Relaxed structures: Ra2MgF6

Films of Ra2MgF6 with (100) faces were cut to different thicknesses. Each has the bulk's composition, and bare surfaces. Indices refer to the conventional cell of the ordered crystal (I4/mmm). The in-plane lattice was held at the bulk's, and all atoms relaxed.

Ra2MgF6 (I4/mmm), relaxed in HSE06:
{"group": "I4/mmm", "cell": {"a": 4.125, "c": 16.916}, "sites": [["F", "4c", 0, 0.5, 0], ["F", "4d", 0, 0.5, 0.25], ["F", "4e", 0, 0, 0.1138], ["Mg", "2a", 0, 0, 0], ["Ra", "4e", 0, 0, 0.3506]]}

The (100) surface of Ra2MgF6 (I4/mmm), 4.1 Å film, relaxed in HSE06:
18
Lattice="4.128 0 0 0 16.9034 0 0 0 15.0453" pbc="T T F"
F 2.064 6.556 5.335
F 2.064 10.348 5.335
F 0 8.452 5.392
Mg 2.064 8.452 5.436
F 0 3.444 6.743
F 0 13.46 6.743
Ra 0 6.082 7.069
Ra 0 10.821 7.069
F 2.064 8.452 7.371
F 0 0 7.674
Ra 2.064 2.37 7.977
Ra 2.064 14.534 7.977
F 2.064 5.008 8.302
F 2.064 11.895 8.302
Mg 0 0 9.609
F 2.064 0 9.654
F 0 1.896 9.711
F 0 15.008 9.711

The (100) surface of Ra2MgF6 (I4/mmm), 4.1 Å film, relaxed in PBEsol:
18
Lattice="4.0906 0 0 0 16.6788 0 0 0 15.0453" pbc="T T F"
F 2.045 6.433 5.356
F 0 8.339 5.378
Mg 2.045 8.339 5.432
F 2.045 10.246 5.356
F 0 3.406 6.737
F 0 13.273 6.737
Ra 0 6.013 7.089
Ra 0 10.666 7.089
F 2.045 8.339 7.379
F 0 0 7.666
Ra 2.045 2.326 7.957
Ra 2.045 14.353 7.957
F 2.045 4.933 8.309
F 2.045 11.746 8.309
Mg 0 0 9.613
F 2.045 0 9.668
F 0 1.906 9.689
F 0 14.773 9.689

The (100) surface of Ra2MgF6 (I4/mmm), 4.1 Å film, relaxed in r2SCAN:
18
Lattice="4.1096 0 0 0 16.7937 0 0 0 15.0453" pbc="T T F"
F 2.055 6.5 5.317
F 2.055 10.294 5.317
F 0 8.397 5.353
Mg 2.055 8.397 5.394
F 0 3.427 6.731
F 0 13.367 6.731
Ra 0 6.062 7.074
Ra 0 10.732 7.074
F 2.055 8.397 7.338
F 0 0 7.707
Ra 2.055 2.335 7.971
Ra 2.055 14.458 7.971
F 2.055 4.97 8.314
F 2.055 11.823 8.314
Mg 0 0 9.652
F 2.055 0 9.692
F 0 1.897 9.729
F 0 14.896 9.729

The (100) surface of Ra2MgF6 (I4/mmm), 6.1 Å film, relaxed in HSE06:
27
Lattice="4.128 0 0 0 16.9034 0 0 0 17.0906" pbc="T T F"
F 0 3.314 5.506
F 0 13.59 5.506
Ra 2.064 2.344 6.502
Ra 2.064 14.56 6.502
F 0 0 6.567
F 0 8.452 6.645
Mg 2.064 8.452 6.635
F 2.064 6.543 6.728
F 2.064 10.36 6.728
Mg 0 0 8.545
F 2.064 0 8.545
F 0 1.945 8.545
F 2.064 4.099 8.545
Ra 0 6.065 8.545
F 2.064 8.452 8.545
Ra 0 10.839 8.545
F 2.064 12.804 8.545
F 0 14.958 8.545
F 2.064 6.543 10.363
F 0 8.452 10.445
F 2.064 10.36 10.363
F 0 0 10.524
Mg 2.064 8.452 10.455
Ra 2.064 2.344 10.589
Ra 2.064 14.56 10.589
F 0 3.314 11.584
F 0 13.59 11.584

The (100) surface of Ra2MgF6 (I4/mmm), 6.1 Å film, relaxed in PBEsol:
27
Lattice="4.0906 0 0 0 16.6788 0 0 0 17.0906" pbc="T T F"
F 0 3.322 5.565
F 0 13.356 5.565
Ra 2.045 2.312 6.527
Ra 2.045 14.367 6.527
F 0 0 6.562
F 0 8.339 6.646
Mg 2.045 8.339 6.628
F 2.045 6.424 6.737
F 2.045 10.255 6.737
Mg 0 0 8.545
F 2.045 0 8.545
F 0 1.947 8.545
F 2.045 4.043 8.545
Ra 0 5.986 8.545
F 2.045 8.339 8.545
Ra 0 10.693 8.545
F 2.045 12.636 8.545
F 0 14.731 8.545
F 2.045 6.424 10.354
F 0 8.339 10.445
F 2.045 10.255 10.354
F 0 0 10.529
Mg 2.045 8.339 10.462
Ra 2.045 2.312 10.564
Ra 2.045 14.367 10.564
F 0 3.322 11.525
F 0 13.356 11.525

The (100) surface of Ra2MgF6 (I4/mmm), 6.1 Å film, relaxed in r2SCAN:
27
Lattice="4.1096 0 0 0 16.7937 0 0 0 17.0906" pbc="T T F"
F 0 3.453 5.64
F 0 13.34 5.64
Ra 2.055 2.341 6.513
Ra 2.055 14.453 6.513
F 0 0 6.56
Mg 2.055 8.397 6.635
F 2.055 6.486 6.721
F 0 8.397 6.654
F 2.055 10.308 6.721
Mg 0 0 8.545
F 2.055 0 8.545
F 0 1.938 8.545
F 2.055 4.057 8.545
Ra 0 6.013 8.545
F 2.055 8.397 8.545
Ra 0 10.781 8.545
F 2.055 12.737 8.545
F 0 14.855 8.545
F 2.055 6.486 10.369
F 0 8.397 10.436
F 2.055 10.308 10.369
F 0 0 10.53
Mg 2.055 8.397 10.455
Ra 2.055 2.341 10.577
Ra 2.055 14.453 10.577
F 0 3.453 11.451
F 0 13.34 11.451

The (100) surface of Ra2MgF6 (I4/mmm), 8.2 Å film, relaxed in HSE06:
36
Lattice="4.128 0 0 0 16.9034 0 0 0 19.1359" pbc="T T F"
F 0 3.709 6.179
F 0 13.195 6.179
F 0 0 6.574
F 2.064 6.556 6.556
F 0 8.452 6.645
F 2.064 10.347 6.556
Ra 2.064 2.252 6.712
Mg 2.064 8.452 6.675
Ra 2.064 14.652 6.712
Ra 0 5.749 8.134
Ra 0 11.155 8.134
F 2.064 0 8.473
F 2.064 4.085 8.494
F 2.064 12.818 8.494
Mg 0 0 8.634
F 0 1.924 8.609
F 2.064 8.452 8.59
F 0 14.979 8.609
F 0 0 10.546
F 2.064 6.527 10.527
Mg 2.064 8.452 10.502
F 2.064 10.376 10.527
F 0 4.367 10.642
F 0 12.537 10.642
F 0 8.452 10.662
Ra 2.064 2.703 11.002
Ra 2.064 14.2 11.002
Ra 0 6.2 12.424
Ra 0 10.703 12.424
Mg 0 0 12.461
F 2.064 0 12.491
F 0 1.896 12.58
F 2.064 8.452 12.562
F 0 15.008 12.58
F 2.064 4.743 12.957
F 2.064 12.16 12.957

The (100) surface of Ra2MgF6 (I4/mmm), 8.2 Å film, relaxed in PBEsol:
36
Lattice="4.0906 0 0 0 16.6788 0 0 0 19.1359" pbc="T T F"
F 0 3.698 6.224
F 0 12.981 6.224
F 0 0 6.579
F 2.045 6.435 6.567
F 0 8.339 6.642
F 2.045 10.243 6.567
Ra 2.045 2.236 6.731
Mg 2.045 8.339 6.662
Ra 2.045 14.443 6.731
Ra 0 5.697 8.168
Ra 0 10.982 8.168
F 2.045 0 8.49
F 2.045 4.036 8.514
F 2.045 12.643 8.514
Mg 0 0 8.631
F 0 1.931 8.613
F 2.045 8.339 8.587
F 0 14.748 8.613
F 0 0 10.549
F 2.045 6.409 10.523
Mg 2.045 8.339 10.505
F 2.045 10.27 10.523
F 0 4.304 10.622
F 0 8.339 10.646
F 0 12.375 10.622
Ra 2.045 2.643 10.967
Ra 2.045 14.036 10.967
Ra 0 6.103 12.405
Ra 0 10.576 12.405
Mg 0 0 12.473
F 2.045 0 12.494
F 0 1.904 12.569
F 2.045 8.339 12.557
F 0 14.775 12.569
F 2.045 4.642 12.912
F 2.045 12.037 12.912

The (100) surface of Ra2MgF6 (I4/mmm), 8.2 Å film, relaxed in r2SCAN:
36
Lattice="4.1096 0 0 0 16.7937 0 0 0 19.1359" pbc="T T F"
F 0 3.735 6.21
F 0 13.058 6.21
F 2.055 6.503 6.548
F 2.055 10.29 6.548
F 0 0 6.597
Ra 2.055 2.258 6.71
F 0 8.397 6.655
Mg 2.055 8.397 6.656
Ra 2.055 14.536 6.71
Ra 0 5.761 8.183
Ra 0 11.033 8.183
F 2.055 0 8.513
F 2.055 4.065 8.509
F 2.055 12.728 8.509
Mg 0 0 8.641
F 0 1.928 8.622
F 2.055 8.397 8.579
F 0 14.866 8.622
F 2.055 6.469 10.514
Mg 2.055 8.397 10.495
F 2.055 10.324 10.514
F 0 0 10.557
F 0 4.332 10.627
F 0 8.397 10.623
F 0 12.462 10.627
Ra 2.055 2.636 10.953
Ra 2.055 14.158 10.953
Ra 0 6.139 12.426
Ra 0 10.655 12.426
Mg 0 0 12.48
F 2.055 0 12.481
F 2.055 8.397 12.538
F 0 1.894 12.588
F 0 14.9 12.588
F 2.055 4.662 12.926
F 2.055 12.132 12.926
